Relaxed surfaces of Cs2HgSnS4 (P21/c)

Miller indices refer to the conventional cell with roughly a = 11.0 Å, b = 7.3 Å, c = 15.6 Å, beta = 123.2°. A slab's termination, or an adsorbate's site, needn't be the most stable one. Unless it was free, the lattice is the bulk crystal's, which may come from another functional.

A (11-1) slab (16 Cs, 8 Hg, 32 S and 8 Sn atoms), relaxed in r2SCAN+rVV10 with the first 32 atoms held:
64
Lattice="13.2099 0 0 2.0442 13.1052 0 0 0 28.6435" pbc="T T F"
S 0.731 4.358 11.503
Sn 4.384 3.273 11.732
S 4.334 5.588 12.022
Sn 11.586 4.039 12.052
S 6.433 2.188 12.293
Hg 10.92 7.509 12.432
S 14.017 8.747 12.358
S 11.117 1.804 12.537
Cs 7.744 5.43 12.785
Cs 10.449 12.402 12.805
Cs 2.075 11.997 12.914
S 2.674 1.966 12.971
Hg 6.003 13.078 12.981
S 7.243 11.084 13.168
S 11.233 5.667 13.893
Cs 5.373 8.356 14.252
Cs 1.759 6.016 14.391
S 9.11 8.705 14.75
S 13.099 3.288 15.476
Hg 1.13 1.294 15.663
Cs 5.058 2.376 15.729
S 4.458 12.406 15.672
Cs 9.894 1.97 15.838
Cs 12.598 8.942 15.859
S 9.225 12.568 16.107
Hg 9.422 6.863 16.211
S 6.325 5.625 16.286
S 13.909 12.184 16.351
S 2.798 8.784 16.621
Sn 8.756 10.333 16.591
Sn 2.749 11.099 16.911
S 6.402 10.014 17.14
Cs 9.526 7.719 8.405
S 13.211 8.092 8.693
S 3.945 2.685 9.375
Hg 5.025 0.594 9.527
S 8.498 11.812 9.519
Cs 8.922 1.713 9.768
Cs 0.731 1.239 9.873
Cs 3.521 8.289 9.9
S 13.219 11.966 10.02
S 10.37 4.966 10.236
Hg 13.434 6.252 10.174
S 4.793 11.62 10.388
Sn 12.855 9.726 10.525
S 6.899 8.184 10.582
Sn 6.86 10.501 10.825
S 10.497 9.414 11.115
S 9.846 4.958 17.529
Sn 13.482 3.871 17.818
Sn 7.488 4.646 18.119
S 13.444 6.188 18.062
S 2.339 2.752 18.256
S 9.973 9.406 18.408
Hg 6.908 8.12 18.47
S 7.123 2.406 18.624
Cs 3.611 6.083 18.744
Cs 4.357 0.027 18.771
Cs 11.42 12.659 18.876
Hg 13.273 0.673 19.117
S 11.844 2.56 19.125
S 3.188 11.687 19.268
S 7.131 6.28 19.951
Cs 10.816 6.653 20.239

A (11-1) slab with H2O added as an adsorbate (16 Cs, 2 H, 8 Hg, 1 O, 32 S and 8 Sn atoms), relaxed in r2SCAN+rVV10 with the first 47 atoms held:
67
Lattice="13.2099 0 0 2.0442 13.1052 0 0 0 28.6435" pbc="T T F"
Cs 9.526 7.719 7.155
S 13.211 8.092 7.443
S 3.945 2.685 8.125
Hg 5.025 0.594 8.277
S 8.498 11.812 8.269
Cs 8.922 1.713 8.518
Cs 0.731 1.239 8.623
Cs 3.521 8.289 8.65
S 13.219 11.966 8.77
Hg 13.434 6.252 8.924
S 10.37 4.966 8.986
S 4.793 11.62 9.138
S 6.899 8.184 9.332
Sn 12.855 9.726 9.275
Sn 6.86 10.501 9.575
S 10.497 9.414 9.865
S 0.731 4.358 10.253
Sn 4.384 3.273 10.482
Sn 11.586 4.039 10.802
S 4.334 5.588 10.772
S 6.433 2.188 11.043
S 14.017 8.747 11.108
Hg 10.92 7.509 11.182
S 11.117 1.804 11.287
Cs 7.744 5.43 11.535
Cs 10.449 12.402 11.555
S 2.674 1.966 11.721
Cs 2.075 11.997 11.664
Hg 6.003 13.078 11.731
S 7.243 11.084 11.918
S 11.233 5.667 12.643
Cs 5.373 8.356 13.002
Cs 1.759 6.016 13.141
S 9.11 8.705 13.5
S 13.099 3.288 14.226
Hg 1.13 1.294 14.413
S 4.458 12.406 14.422
Cs 5.058 2.376 14.479
Cs 9.894 1.97 14.588
Cs 12.598 8.942 14.609
S 9.225 12.568 14.857
S 6.325 5.625 15.036
Hg 9.422 6.863 14.961
S 13.909 12.184 15.101
Sn 8.756 10.333 15.341
S 2.798 8.784 15.371
Sn 2.749 11.099 15.661
S 6.433 9.972 16.009
S 9.854 4.955 16.266
Sn 13.501 3.875 16.564
S 13.455 6.195 16.8
Sn 7.498 4.635 16.857
S 2.359 2.765 16.993
S 10.014 9.358 17.135
S 7.128 2.4 17.348
Hg 6.952 8.077 17.304
Cs 3.621 6.091 17.489
Cs 4.417 0.026 17.593
Cs 11.376 12.743 17.71
Hg 13.277 0.676 17.865
S 11.863 2.577 17.883
S 3.19 11.69 18.016
H 9.051 10.729 18.529
S 7.17 6.215 18.743
Cs 10.869 6.561 19
O 8.746 11.487 19.088
H 8.518 11.086 19.931

A (11-1) slab with H2O added as an adsorbate (16 Cs, 2 H, 8 Hg, 1 O, 32 S and 8 Sn atoms), relaxed in r2SCAN+rVV10 with the first 47 atoms held:
67
Lattice="13.2099 0 0 2.0442 13.1052 0 0 0 28.6435" pbc="T T F"
Cs 9.526 7.719 7.155
S 13.211 8.092 7.443
S 3.945 2.685 8.125
Hg 5.025 0.594 8.277
S 8.498 11.812 8.269
Cs 8.922 1.713 8.518
Cs 0.731 1.239 8.623
Cs 3.521 8.289 8.65
S 13.219 11.966 8.77
Hg 13.434 6.252 8.924
S 10.37 4.966 8.986
S 4.793 11.62 9.138
S 6.899 8.184 9.332
Sn 12.855 9.726 9.275
Sn 6.86 10.501 9.575
S 10.497 9.414 9.865
S 0.731 4.358 10.253
Sn 4.384 3.273 10.482
Sn 11.586 4.039 10.802
S 4.334 5.588 10.772
S 6.433 2.188 11.043
S 14.017 8.747 11.108
Hg 10.92 7.509 11.182
S 11.117 1.804 11.287
Cs 7.744 5.43 11.535
Cs 10.449 12.402 11.555
S 2.674 1.966 11.721
Cs 2.075 11.997 11.664
Hg 6.003 13.078 11.731
S 7.243 11.084 11.918
S 11.233 5.667 12.643
Cs 5.373 8.356 13.002
Cs 1.759 6.016 13.141
S 9.11 8.705 13.5
S 13.099 3.288 14.226
Hg 1.13 1.294 14.413
S 4.458 12.406 14.422
Cs 5.058 2.376 14.479
Cs 9.894 1.97 14.588
Cs 12.598 8.942 14.609
S 9.225 12.568 14.857
S 6.325 5.625 15.036
Hg 9.422 6.863 14.961
S 13.909 12.184 15.101
Sn 8.756 10.333 15.341
S 2.798 8.784 15.371
Sn 2.749 11.099 15.661
S 6.426 9.965 16.01
S 9.877 4.965 16.275
Sn 13.507 3.878 16.561
S 13.535 6.205 16.772
Sn 7.517 4.622 16.852
S 2.343 2.717 17.01
S 9.952 9.326 17.129
S 7.17 2.37 17.308
Hg 7.014 8.085 17.319
Cs 4.409 0.021 17.527
Cs 3.7 6.041 17.499
H 13.96 8.889 17.671
Cs 11.589 12.356 17.673
Hg 13.302 0.703 17.875
S 11.876 2.596 17.891
S 3.17 11.68 18.034
O 13.65 9.65 18.181
H 14.452 10.195 18.275
S 7.197 6.199 18.741
Cs 10.944 6.704 18.984
